Relaxed structures from a DFT study of AlMe3 adsorbed on β-Si3N4(0001) with 6.0 F and 6.0 NH per nm²

They can include metastable forms and reference structures, such as a clean host or a free molecule. Learned potentials proposed many of the starting structures, and made any amorphous part.

A slab (AlC3F9H36N60Si45), relaxed in r2SCAN+rVV10 with the first 60 atoms held:
154
Lattice="13.1581 0 0 -6.5791 11.3953 0 0 0 29" pbc="T T F"
H 10.907 0.976 5
H 6.859 1.361 5
H 1.971 1.461 5
H 4.328 4.775 5
H 0.28 5.159 5
H 8.55 5.26 5
H -2.251 8.573 5
H 6.859 8.957 5
H 1.971 9.058 5
H 4.546 1.866 5.36
H -0.657 2.727 5.36
H 9.268 3.005 5.359
H -2.033 5.664 5.36
H 5.922 6.525 5.36
H 2.689 6.803 5.359
H 4.546 9.463 5.36
H -0.657 10.323 5.36
H -3.89 10.602 5.359
N 8.772 0 6.197
Si 10.487 0.212 6.197
Si 7.731 1.379 6.197
Si 1.52 2.207 6.197
N -0.203 2.392 6.197
N 4.609 2.426 6.197
N 8.752 2.779 6.197
N 2.193 3.798 6.197
Si 3.908 4.011 6.197
Si 1.152 5.177 6.197
Si 8.099 6.006 6.197
N -1.97 6.225 6.197
N 6.376 6.191 6.197
N 2.173 6.577 6.197
N -4.386 7.597 6.197
Si -2.672 7.809 6.197
Si 7.731 8.975 6.197
Si 1.52 9.804 6.197
N -0.203 9.989 6.197
N 4.609 10.023 6.197
N -4.406 10.375 6.197
N 4.386 0 7.649
N 10.985 1.02 7.649
N 1.97 1.372 7.649
N 6.782 1.406 7.649
Si 5.059 1.591 7.649
Si -1.152 2.42 7.649
Si 9.251 3.586 7.649
N -2.193 3.799 7.649
N 4.406 4.818 7.649
N 0.203 5.205 7.649
N 8.549 5.171 7.649
Si -1.52 5.389 7.649
Si 5.427 6.218 7.649
Si 2.672 7.384 7.649
N 4.386 7.597 7.649
N -2.173 8.617 7.649
N 1.97 8.969 7.649
N 6.782 9.003 7.649
Si 5.059 9.188 7.649
Si -1.152 10.017 7.649
Si -3.908 11.183 7.649
N 8.771 0.001 9.103
Si 10.488 0.203 9.093
Si 7.738 1.386 9.093
Si 1.51 2.21 9.094
N -0.219 2.387 9.105
N 4.62 2.415 9.105
N 8.755 2.796 9.105
N 2.192 3.797 9.103
Si 3.909 4 9.093
Si 1.16 5.183 9.092
Si 8.087 6.008 9.093
N -1.957 6.215 9.106
N 6.36 6.185 9.104
N 2.176 6.592 9.104
N -4.386 7.596 9.106
Si -2.67 7.798 9.086
Si 7.738 8.983 9.092
Si 1.51 9.808 9.092
N -0.22 9.982 9.104
N 4.621 10.014 9.103
N -4.402 10.39 9.107
N 10.948 1.031 10.535
N 1.995 1.398 10.537
N 6.792 1.372 10.536
N 4.369 4.827 10.535
N 0.214 5.17 10.536
N 8.573 5.199 10.538
N -2.21 8.628 10.531
N 1.993 8.994 10.533
N 6.79 8.962 10.533
Si 5.076 1.59 10.573
Si -1.162 2.406 10.572
Si 9.244 3.602 10.572
Si -1.5 5.385 10.572
Si 5.413 6.205 10.57
Si 2.663 7.4 10.571
Si 5.074 9.186 10.57
Si -1.157 10.008 10.574
Si -3.916 11.198 10.577
N 4.386 -0.001 10.678
N -2.193 3.8 10.674
N 4.384 7.597 10.671
N -0.141 2.354 11.946
N 4.611 2.501 11.946
N 8.687 2.745 11.946
N 6.432 6.151 11.946
N -1.964 6.301 11.95
N 2.106 6.542 11.945
Si -2.714 7.809 11.943
N -0.137 9.95 11.949
N 4.612 10.1 11.942
N -4.477 10.337 11.95
Si 10.464 0.233 11.982
Si 7.727 1.352 11.982
Si 1.546 2.219 11.983
Si 3.885 4.029 11.982
Si 1.147 5.148 11.983
Si 8.115 6.008 11.985
Si 7.715 8.948 11.982
Si 1.553 9.815 11.981
N 8.772 0.002 12.132
N 2.193 3.799 12.132
N 8.766 7.594 12.142
H 4.64 1.98 12.814
H -0.607 2.586 12.814
H 9.127 3.027 12.814
H -1.956 5.787 12.824
H 5.964 6.386 12.813
H 2.54 6.832 12.813
H 4.633 9.577 12.809
H -0.568 10.266 12.812
H -4.101 10.655 12.836
F 6.762 1.331 13.249
F -2.23 8.705 13.22
F 6.739 8.905 13.239
F 2.079 8.986 13.236
F 10.925 1.077 13.251
F 2.047 1.397 13.252
F 4.344 4.874 13.253
F 0.184 5.125 13.251
F 8.613 5.19 13.255
H -0.589 10.817 15.004
H -3.073 6.36 15.095
H -1.301 6.394 15.138
H -4.788 9.286 15.118
H 0.318 9.298 15.058
H -3.882 10.804 15.068
Al -2.226 8.802 15.276
C -2.206 6.857 15.546
C -3.903 9.799 15.505
C -0.556 9.819 15.458
H -0.341 9.997 16.518
H -2.229 6.591 16.608
H -4.096 9.958 16.573

A slab (AlC3F9H36N60Si45), relaxed in r2SCAN+rVV10 with the first 60 atoms held:
154
Lattice="13.1581 0 0 -6.5791 11.3953 0 0 0 29" pbc="T T F"
H 10.907 0.976 5
H 6.859 1.361 5
H 1.971 1.461 5
H 4.328 4.775 5
H 0.28 5.159 5
H 8.55 5.26 5
H -2.251 8.573 5
H 6.859 8.957 5
H 1.971 9.058 5
H 4.546 1.866 5.36
H -0.657 2.727 5.36
H 9.268 3.005 5.359
H -2.033 5.664 5.36
H 5.922 6.525 5.36
H 2.689 6.803 5.359
H 4.546 9.463 5.36
H -0.657 10.323 5.36
H -3.89 10.602 5.359
N 8.772 0 6.197
Si 10.487 0.212 6.197
Si 7.731 1.379 6.197
Si 1.52 2.207 6.197
N -0.203 2.392 6.197
N 4.609 2.426 6.197
N 8.752 2.779 6.197
N 2.193 3.798 6.197
Si 3.908 4.011 6.197
Si 1.152 5.177 6.197
Si 8.099 6.006 6.197
N -1.97 6.225 6.197
N 6.376 6.191 6.197
N 2.173 6.577 6.197
N -4.386 7.597 6.197
Si -2.672 7.809 6.197
Si 7.731 8.975 6.197
Si 1.52 9.804 6.197
N -0.203 9.989 6.197
N 4.609 10.023 6.197
N -4.406 10.375 6.197
N 4.386 0 7.649
N 10.985 1.02 7.649
N 1.97 1.372 7.649
N 6.782 1.406 7.649
Si 5.059 1.591 7.649
Si -1.152 2.42 7.649
Si 9.251 3.586 7.649
N -2.193 3.799 7.649
N 4.406 4.818 7.649
N 0.203 5.205 7.649
N 8.549 5.171 7.649
Si -1.52 5.389 7.649
Si 5.427 6.218 7.649
Si 2.672 7.384 7.649
N 4.386 7.597 7.649
N -2.173 8.617 7.649
N 1.97 8.969 7.649
N 6.782 9.003 7.649
Si 5.059 9.188 7.649
Si -1.152 10.017 7.649
Si -3.908 11.183 7.649
N 8.771 0.001 9.103
Si 10.488 0.203 9.093
Si 7.738 1.386 9.093
Si 1.51 2.21 9.094
N -0.219 2.387 9.104
N 4.62 2.415 9.105
N 8.755 2.796 9.105
N 2.192 3.797 9.103
Si 3.909 4 9.093
Si 1.16 5.183 9.092
Si 8.087 6.008 9.093
N -1.957 6.215 9.106
N 6.36 6.185 9.104
N 2.176 6.592 9.103
N -4.386 7.596 9.106
Si -2.67 7.798 9.086
Si 7.738 8.983 9.092
Si 1.51 9.808 9.092
N -0.219 9.982 9.104
N 4.621 10.014 9.103
N -4.402 10.39 9.107
N 10.948 1.031 10.535
N 1.995 1.398 10.537
N 6.792 1.372 10.536
N 4.369 4.827 10.535
N 0.214 5.17 10.536
N 8.574 5.199 10.538
N -2.209 8.628 10.531
N 1.993 8.994 10.533
N 6.791 8.963 10.533
Si 5.076 1.59 10.573
Si -1.162 2.406 10.572
Si 9.244 3.602 10.572
Si -1.5 5.385 10.572
Si 5.413 6.205 10.57
Si 2.663 7.4 10.571
Si 5.074 9.186 10.57
Si -1.157 10.008 10.574
Si -3.916 11.198 10.577
N 4.386 -0.001 10.678
N -2.193 3.8 10.674
N 4.384 7.598 10.671
N -0.141 2.354 11.946
N 4.611 2.501 11.946
N 8.688 2.745 11.946
N 6.432 6.151 11.946
N -1.964 6.301 11.95
N 2.106 6.542 11.945
Si -2.714 7.809 11.943
N -0.136 9.949 11.949
N 4.612 10.1 11.942
N -4.477 10.337 11.95
Si 10.464 0.233 11.982
Si 7.727 1.352 11.982
Si 1.546 2.219 11.982
Si 3.885 4.029 11.982
Si 1.147 5.148 11.983
Si 8.115 6.009 11.985
Si 7.715 8.948 11.982
Si 1.553 9.815 11.98
N 8.772 0.002 12.132
N 2.193 3.799 12.132
N 8.766 7.595 12.142
H 4.64 1.98 12.815
H -0.607 2.585 12.815
H 9.127 3.028 12.814
H -1.957 5.786 12.824
H 5.965 6.386 12.813
H 2.539 6.832 12.813
H 4.634 9.577 12.809
H -0.567 10.266 12.811
H -4.101 10.655 12.836
F 6.762 1.331 13.249
F -2.23 8.705 13.219
F 6.74 8.906 13.24
F 2.08 8.987 13.235
F 10.925 1.078 13.251
F 2.048 1.397 13.252
F 4.344 4.874 13.253
F 0.184 5.126 13.251
F 8.614 5.19 13.255
H -0.566 10.803 15.002
H -3.092 6.369 15.1
H -1.32 6.386 15.14
H -4.779 9.316 15.118
H 0.326 9.275 15.052
H -3.855 10.823 15.069
Al -2.222 8.803 15.275
C -2.22 6.858 15.548
C -3.888 9.818 15.505
C -0.542 9.804 15.455
H -0.323 9.979 16.515
H -2.245 6.595 16.611
H -4.078 9.978 16.573

A slab (AlC3F9H36N60Si45), relaxed in r2SCAN+rVV10 with the first 60 atoms held:
154
Lattice="13.1581 0 0 -6.5791 11.3953 0 0 0 29" pbc="T T F"
H 10.907 0.976 5
H 6.859 1.361 5
H 1.971 1.461 5
H 4.328 4.775 5
H 0.28 5.159 5
H 8.55 5.26 5
H -2.251 8.573 5
H 6.859 8.957 5
H 1.971 9.058 5
H 4.546 1.866 5.36
H -0.657 2.727 5.36
H 9.268 3.005 5.359
H -2.033 5.664 5.36
H 5.922 6.525 5.36
H 2.689 6.803 5.359
H 4.546 9.463 5.36
H -0.657 10.323 5.36
H -3.89 10.602 5.359
N 8.772 0 6.197
Si 10.487 0.212 6.197
Si 7.731 1.379 6.197
Si 1.52 2.207 6.197
N -0.203 2.392 6.197
N 4.609 2.426 6.197
N 8.752 2.779 6.197
N 2.193 3.798 6.197
Si 3.908 4.011 6.197
Si 1.152 5.177 6.197
Si 8.099 6.006 6.197
N -1.97 6.225 6.197
N 6.376 6.191 6.197
N 2.173 6.577 6.197
N -4.386 7.597 6.197
Si -2.672 7.809 6.197
Si 7.731 8.975 6.197
Si 1.52 9.804 6.197
N -0.203 9.989 6.197
N 4.609 10.023 6.197
N -4.406 10.375 6.197
N 4.386 0 7.649
N 10.985 1.02 7.649
N 1.97 1.372 7.649
N 6.782 1.406 7.649
Si 5.059 1.591 7.649
Si -1.152 2.42 7.649
Si 9.251 3.586 7.649
N -2.193 3.799 7.649
N 4.406 4.818 7.649
N 0.203 5.205 7.649
N 8.549 5.171 7.649
Si -1.52 5.389 7.649
Si 5.427 6.218 7.649
Si 2.672 7.384 7.649
N 4.386 7.597 7.649
N -2.173 8.617 7.649
N 1.97 8.969 7.649
N 6.782 9.003 7.649
Si 5.059 9.188 7.649
Si -1.152 10.017 7.649
Si -3.908 11.183 7.649
N 8.773 0.002 9.103
Si 10.489 0.203 9.093
Si 7.739 1.387 9.093
Si 1.509 2.211 9.094
N -0.219 2.387 9.105
N 4.621 2.416 9.105
N 8.755 2.796 9.104
N 2.192 3.799 9.103
Si 3.908 3.999 9.092
Si 1.158 5.184 9.094
Si 8.088 6.01 9.087
N -1.96 6.213 9.107
N 6.361 6.184 9.104
N 2.175 6.592 9.103
N -4.386 7.596 9.105
Si -2.668 7.799 9.092
Si 7.74 8.984 9.093
Si 1.51 9.809 9.092
N -0.218 9.985 9.104
N 4.622 10.013 9.103
N -4.402 10.392 9.106
N 10.953 1.026 10.538
N 1.993 1.4 10.538
N 6.796 1.381 10.538
N 4.369 4.825 10.535
N 0.214 5.172 10.539
N 8.571 5.193 10.535
N -2.21 8.627 10.535
N 1.995 8.996 10.534
N 6.795 8.969 10.537
Si 5.078 1.592 10.574
Si -1.159 2.405 10.576
Si 9.247 3.595 10.573
Si -1.502 5.387 10.575
Si 5.408 6.204 10.563
Si 2.664 7.402 10.568
Si 5.078 9.184 10.568
Si -1.162 10.005 10.571
Si -3.913 11.203 10.572
N 4.388 0.002 10.672
N -2.193 3.797 10.673
N 4.386 7.597 10.663
N 4.615 2.504 11.948
Si 8.109 6.045 11.944
N 6.43 6.158 11.94
N 2.115 6.544 11.942
N -0.14 9.95 11.944
N 4.612 10.087 11.943
N -4.469 10.345 11.948
Si 10.469 0.22 11.98
Si 7.731 1.348 11.983
Si 1.544 2.22 11.986
N -0.142 2.358 11.952
N 8.701 2.738 11.954
Si 3.886 4.03 11.984
Si 1.153 5.153 11.983
N -1.973 6.297 11.951
Si -2.688 7.83 11.983
Si 7.726 8.958 11.984
Si 1.547 9.813 11.981
N 2.194 3.8 12.133
N -4.385 7.602 12.133
N 2.196 11.392 12.131
H 4.657 1.988 12.819
H -0.607 2.608 12.82
H 9.252 2.918 12.788
H -1.874 5.801 12.831
H 5.968 6.403 12.808
H 2.543 6.837 12.811
H 4.643 9.567 12.812
H -0.604 10.195 12.81
H -4.036 10.635 12.817
F 6.76 1.31 13.246
F 4.349 4.88 13.25
F 8.58 5.194 13.248
F -2.229 8.683 13.245
F 10.933 1.049 13.255
F 2.05 1.399 13.253
F 0.2 5.151 13.257
F 6.768 8.923 13.257
F 2.047 8.992 13.252
H -2.198 3.84 13.751
C 10.736 3.882 14.826
H 10.681 2.844 15.164
H 7.348 3.006 15.179
Al 9.094 4.913 15.229
H -1.536 4.324 15.292
H -2.995 7.288 15.29
H 8.413 7.397 15.445
H 6.567 4.535 15.566
C 7.472 3.941 15.733
C -3.872 6.799 15.725
H 7.472 3.674 16.795
H -3.77 6.901 16.811

A slab (AlC3F9H36N60Si45), relaxed in r2SCAN+rVV10 with the first 60 atoms held:
154
Lattice="13.1581 0 0 -6.5791 11.3953 0 0 0 29" pbc="T T F"
H 10.907 0.976 5
H 6.859 1.361 5
H 1.971 1.461 5
H 4.328 4.775 5
H 0.28 5.159 5
H 8.55 5.26 5
H -2.251 8.573 5
H 6.859 8.957 5
H 1.971 9.058 5
H 4.546 1.866 5.36
H -0.657 2.727 5.36
H 9.268 3.005 5.359
H -2.033 5.664 5.36
H 5.922 6.525 5.36
H 2.689 6.803 5.359
H 4.546 9.463 5.36
H -0.657 10.323 5.36
H -3.89 10.602 5.359
N 8.772 0 6.197
Si 10.487 0.212 6.197
Si 7.731 1.379 6.197
Si 1.52 2.207 6.197
N -0.203 2.392 6.197
N 4.609 2.426 6.197
N 8.752 2.779 6.197
N 2.193 3.798 6.197
Si 3.908 4.011 6.197
Si 1.152 5.177 6.197
Si 8.099 6.006 6.197
N -1.97 6.225 6.197
N 6.376 6.191 6.197
N 2.173 6.577 6.197
N -4.386 7.597 6.197
Si -2.672 7.809 6.197
Si 7.731 8.975 6.197
Si 1.52 9.804 6.197
N -0.203 9.989 6.197
N 4.609 10.023 6.197
N -4.406 10.375 6.197
N 4.386 0 7.649
N 10.985 1.02 7.649
N 1.97 1.372 7.649
N 6.782 1.406 7.649
Si 5.059 1.591 7.649
Si -1.152 2.42 7.649
Si 9.251 3.586 7.649
N -2.193 3.799 7.649
N 4.406 4.818 7.649
N 0.203 5.205 7.649
N 8.549 5.171 7.649
Si -1.52 5.389 7.649
Si 5.427 6.218 7.649
Si 2.672 7.384 7.649
N 4.386 7.597 7.649
N -2.173 8.617 7.649
N 1.97 8.969 7.649
N 6.782 9.003 7.649
Si 5.059 9.188 7.649
Si -1.152 10.017 7.649
Si -3.908 11.183 7.649
N 8.771 0 9.102
Si 10.487 0.201 9.092
Si 7.737 1.385 9.093
Si 1.509 2.212 9.086
N -0.218 2.386 9.104
N 4.619 2.415 9.106
N 8.754 2.794 9.103
N 2.192 3.798 9.104
Si 3.91 4.001 9.092
Si 1.16 5.186 9.092
Si 8.089 6.01 9.092
N -1.958 6.214 9.103
N 6.361 6.187 9.104
N 2.177 6.593 9.106
N -4.386 7.598 9.104
Si -2.669 7.799 9.092
Si 7.739 8.984 9.094
Si 1.509 9.808 9.093
N -0.219 9.984 9.105
N 4.622 10.013 9.105
N -4.404 10.393 9.104
N 10.947 1.026 10.535
N 1.994 1.396 10.533
N 6.792 1.373 10.538
N 4.369 4.83 10.534
N 0.214 5.17 10.537
N 8.573 5.198 10.535
N -2.206 8.622 10.536
N 1.995 8.998 10.537
N 6.797 8.979 10.54
Si 5.077 1.589 10.574
Si -1.171 2.404 10.565
Si 9.241 3.602 10.57
Si -1.503 5.383 10.567
Si 5.418 6.207 10.571
Si 2.667 7.405 10.572
Si 5.079 9.19 10.575
Si -1.16 10.001 10.574
Si -3.91 11.193 10.573
N 4.387 -0.001 10.672
N 10.963 3.796 10.666
N 4.388 7.6 10.673
Si 1.533 2.248 11.94
N -0.147 2.354 11.942
N 4.605 2.5 11.949
N 8.687 2.745 11.944
N 6.44 6.154 11.944
N -1.968 6.287 11.942
N 2.109 6.548 11.947
N -0.142 9.952 11.95
N 4.615 10.102 11.949
Si 10.463 0.232 11.984
Si 7.727 1.351 11.984
Si 3.89 4.034 11.982
Si 1.145 5.161 11.983
Si 8.126 6.017 11.982
Si -2.688 7.816 11.979
Si 7.733 8.948 11.986
Si 1.544 9.816 11.985
N -4.454 10.338 11.956
N 8.771 0.001 12.133
N 2.193 3.806 12.129
N -4.382 7.596 12.132
H 4.695 2.002 12.828
H -0.609 2.586 12.813
H 9.121 3.033 12.813
H -1.938 5.768 12.811
H 5.975 6.395 12.811
H 2.541 6.838 12.816
H 4.655 9.585 12.82
H -0.612 10.175 12.82
H -3.911 10.528 12.793
F 10.922 1.087 13.247
F 2.026 1.4 13.238
F 4.348 4.886 13.245
F 6.766 1.336 13.254
F 0.19 5.126 13.257
F 8.626 5.195 13.252
F -2.215 8.644 13.251
F 6.766 8.916 13.252
F 2.048 8.995 13.254
H 4.413 0.103 14.194
H -3.104 10.237 14.994
H -6.351 11.047 14.985
C -2.796 11.284 15.069
Al 2.292 1.167 15.267
H 3.717 3.349 15.327
H 1.999 3.738 15.341
H -0.284 1.254 15.507
C 0.491 0.491 15.637
C 2.744 3.023 15.707
H -2.119 11.34 15.928
H 0.392 0.126 16.665
H 2.784 3.157 16.794

A slab (AlC3F9H36N60Si45), relaxed in r2SCAN+rVV10 with the first 60 atoms held:
154
Lattice="13.1581 0 0 -6.5791 11.3953 0 0 0 29" pbc="T T F"
H 10.907 0.976 5
H 6.859 1.361 5
H 1.971 1.461 5
H 4.328 4.775 5
H 0.28 5.159 5
H 8.55 5.26 5
H -2.251 8.573 5
H 6.859 8.957 5
H 1.971 9.058 5
H 4.546 1.866 5.36
H -0.657 2.727 5.36
H 9.268 3.005 5.359
H -2.033 5.664 5.36
H 5.922 6.525 5.36
H 2.689 6.803 5.359
H 4.546 9.463 5.36
H -0.657 10.323 5.36
H -3.89 10.602 5.359
N 8.772 0 6.197
Si 10.487 0.212 6.197
Si 7.731 1.379 6.197
Si 1.52 2.207 6.197
N -0.203 2.392 6.197
N 4.609 2.426 6.197
N 8.752 2.779 6.197
N 2.193 3.798 6.197
Si 3.908 4.011 6.197
Si 1.152 5.177 6.197
Si 8.099 6.006 6.197
N -1.97 6.225 6.197
N 6.376 6.191 6.197
N 2.173 6.577 6.197
N -4.386 7.597 6.197
Si -2.672 7.809 6.197
Si 7.731 8.975 6.197
Si 1.52 9.804 6.197
N -0.203 9.989 6.197
N 4.609 10.023 6.197
N -4.406 10.375 6.197
N 4.386 0 7.649
N 10.985 1.02 7.649
N 1.97 1.372 7.649
N 6.782 1.406 7.649
Si 5.059 1.591 7.649
Si -1.152 2.42 7.649
Si 9.251 3.586 7.649
N -2.193 3.799 7.649
N 4.406 4.818 7.649
N 0.203 5.205 7.649
N 8.549 5.171 7.649
Si -1.52 5.389 7.649
Si 5.427 6.218 7.649
Si 2.672 7.384 7.649
N 4.386 7.597 7.649
N -2.173 8.617 7.649
N 1.97 8.969 7.649
N 6.782 9.003 7.649
Si 5.059 9.188 7.649
Si -1.152 10.017 7.649
Si -3.908 11.183 7.649
N 8.772 0 9.105
Si 10.488 0.202 9.093
Si 7.738 1.385 9.093
Si 1.508 2.211 9.091
N -0.219 2.386 9.105
N 4.622 2.416 9.105
N 8.756 2.793 9.104
N 2.193 3.798 9.115
Si 3.91 3.999 9.091
Si 1.16 5.185 9.091
Si 8.089 6.009 9.093
N -1.955 6.215 9.104
N 6.359 6.183 9.104
N 2.176 6.593 9.105
N -4.386 7.597 9.104
Si -2.669 7.799 9.093
Si 7.738 8.983 9.093
Si 1.51 9.808 9.093
N -0.218 9.985 9.104
N 4.62 10.012 9.104
N -4.405 10.393 9.104
N 10.951 1.028 10.537
N 2 1.405 10.534
N 6.793 1.373 10.537
N 4.362 4.828 10.534
N 0.216 5.162 10.534
N 8.576 5.196 10.534
N -2.209 8.628 10.535
N 1.994 8.995 10.537
N 6.791 8.967 10.535
Si 5.077 1.59 10.573
Si -1.162 2.405 10.573
Si 9.244 3.6 10.572
Si -1.503 5.386 10.571
Si 5.416 6.205 10.571
Si 2.664 7.401 10.573
Si 5.075 9.186 10.572
Si -1.161 10.004 10.572
Si -3.913 11.199 10.571
N 4.386 0.001 10.674
N -2.192 3.797 10.674
N 4.385 7.596 10.674
N -0.137 2.354 11.947
N 4.609 2.502 11.947
N 8.688 2.743 11.946
N 6.443 6.154 11.941
N -1.973 6.3 11.941
N 2.108 6.539 11.947
N -0.141 9.951 11.946
N 4.611 10.097 11.946
N -4.47 10.335 11.941
Si 10.464 0.231 11.984
Si 7.726 1.35 11.984
Si 1.546 2.209 11.982
Si 3.893 4.032 11.982
Si 1.14 5.154 11.982
Si 8.129 6.016 11.98
Si -2.695 7.83 11.979
Si 7.725 8.945 11.98
Si 1.546 9.814 11.984
N 8.772 0 12.134
N -4.386 7.597 12.132
N 2.193 3.799 12.216
H 4.644 1.992 12.822
H -0.596 2.58 12.822
H 9.129 3.025 12.813
H -1.949 5.779 12.808
H 5.979 6.394 12.809
H 2.533 6.823 12.822
H 4.635 9.574 12.813
H -0.605 10.193 12.813
H -4.03 10.616 12.808
F 2.058 1.353 13.222
F 4.378 4.904 13.223
F 0.142 5.139 13.222
F 10.928 1.075 13.253
F 6.763 1.329 13.253
F 8.627 5.195 13.252
F -2.234 8.671 13.252
F 6.766 8.924 13.252
F 2.046 8.991 13.253
H 3.704 1.696 15.123
H 0.371 1.935 15.082
H 4.714 3.156 15.089
H -0.388 3.541 15.117
H 3.256 6.162 15.124
H 1.486 6.305 15.081
Al 2.19 3.799 15.316
C 3.811 2.711 15.513
C 0.436 2.94 15.507
C 2.322 5.747 15.51
H 4.013 2.599 16.586
H 0.237 2.818 16.58
H 2.311 5.979 16.582

A slab (AlC3F9H36N60Si45), relaxed in r2SCAN+rVV10 with the first 60 atoms held:
154
Lattice="13.1581 0 0 -6.5791 11.3953 0 0 0 29" pbc="T T F"
H 10.907 0.976 5
H 6.859 1.361 5
H 1.971 1.461 5
H 4.328 4.775 5
H 0.28 5.159 5
H 8.55 5.26 5
H -2.251 8.573 5
H 6.859 8.957 5
H 1.971 9.058 5
H 4.546 1.866 5.36
H -0.657 2.727 5.36
H 9.268 3.005 5.359
H -2.033 5.664 5.36
H 5.922 6.525 5.36
H 2.689 6.803 5.359
H 4.546 9.463 5.36
H -0.657 10.323 5.36
H -3.89 10.602 5.359
N 8.772 0 6.197
Si 10.487 0.212 6.197
Si 7.731 1.379 6.197
Si 1.52 2.207 6.197
N -0.203 2.392 6.197
N 4.609 2.426 6.197
N 8.752 2.779 6.197
N 2.193 3.798 6.197
Si 3.908 4.011 6.197
Si 1.152 5.177 6.197
Si 8.099 6.006 6.197
N -1.97 6.225 6.197
N 6.376 6.191 6.197
N 2.173 6.577 6.197
N -4.386 7.597 6.197
Si -2.672 7.809 6.197
Si 7.731 8.975 6.197
Si 1.52 9.804 6.197
N -0.203 9.989 6.197
N 4.609 10.023 6.197
N -4.406 10.375 6.197
N 4.386 0 7.649
N 10.985 1.02 7.649
N 1.97 1.372 7.649
N 6.782 1.406 7.649
Si 5.059 1.591 7.649
Si -1.152 2.42 7.649
Si 9.251 3.586 7.649
N -2.193 3.799 7.649
N 4.406 4.818 7.649
N 0.203 5.205 7.649
N 8.549 5.171 7.649
Si -1.52 5.389 7.649
Si 5.427 6.218 7.649
Si 2.672 7.384 7.649
N 4.386 7.597 7.649
N -2.173 8.617 7.649
N 1.97 8.969 7.649
N 6.782 9.003 7.649
Si 5.059 9.188 7.649
Si -1.152 10.017 7.649
Si -3.908 11.183 7.649
N 8.777 0.004 9.105
Si 10.496 0.206 9.105
Si 7.739 1.385 9.092
Si 1.504 2.211 9.092
N -0.221 2.388 9.1
N 4.616 2.413 9.105
N 8.757 2.794 9.107
N 2.19 3.797 9.107
Si 3.907 3.998 9.091
Si 1.158 5.186 9.094
Si 8.092 6.011 9.092
N -1.955 6.216 9.103
N 6.364 6.183 9.1
N 2.176 6.591 9.101
N -4.384 7.598 9.104
Si -2.666 7.799 9.094
Si 7.741 8.983 9.091
Si 1.511 9.813 9.09
N -0.219 9.987 9.104
N 4.623 10.014 9.101
N -4.404 10.393 9.105
N 1.969 1.395 10.545
N 6.791 1.368 10.535
N 4.375 4.82 10.535
N 0.219 5.188 10.544
N 8.571 5.202 10.542
N -2.203 8.618 10.543
N 1.995 8.998 10.53
N 6.796 8.97 10.536
N 10.975 1.018 10.562
Si 5.077 1.586 10.57
Si -1.166 2.415 10.565
Si 9.246 3.609 10.57
Si -1.501 5.394 10.575
Si 5.414 6.202 10.559
Si 2.67 7.408 10.559
N 4.389 7.59 10.643
Si 5.077 9.175 10.557
Si -1.163 10.001 10.572
Si -3.92 11.201 10.574
N 4.381 -0.001 10.675
N -2.192 3.805 10.654
N 4.608 2.494 11.946
N 8.683 2.76 11.948
N 6.428 6.168 11.936
N 2.134 6.558 11.941
N -0.138 9.953 11.943
N 4.592 10.053 11.933
N -4.474 10.344 11.95
Si 10.498 0.217 12.034
Si 7.735 1.356 11.976
Si 1.537 2.24 11.979
N -0.151 2.427 11.951
Si 3.892 4.027 11.982
Si 1.167 5.176 11.982
Si 8.112 6.026 11.981
N -1.979 6.282 11.957
Si -2.689 7.814 11.987
Si 7.728 8.948 11.981
Si 1.552 9.826 11.972
N 8.776 0.009 12.115
N 2.199 3.811 12.137
N -4.386 7.599 12.14
H -0.542 3 12.694
H 4.629 1.968 12.811
H 8.935 3.206 12.823
H -2.029 5.708 12.797
H 5.956 6.389 12.804
H 2.567 6.853 12.807
H 4.663 9.529 12.796
H -0.604 10.172 12.815
H -4.005 10.604 12.808
F 2.018 1.41 13.257
F 6.788 1.352 13.262
F 4.36 4.864 13.257
F 0.243 5.173 13.275
F 8.554 5.205 13.273
F -2.235 8.671 13.255
F 6.771 8.934 13.26
F 2.045 9.014 13.256
H 10.7 2.046 13.546
C 11.004 1.001 13.651
H 12.072 0.915 13.843
F -2.146 4.118 14.045
H 10.418 0.514 14.435
H 0.513 2.799 15.208
Al 11.135 3.111 15.393
H 8.624 2.677 15.588
C -0.22 2.787 16.019
C 9.451 2.786 16.295
H -0.126 1.828 16.536
H 0.089 3.56 16.729
H 9.473 1.889 16.919
H 9.188 3.621 16.952
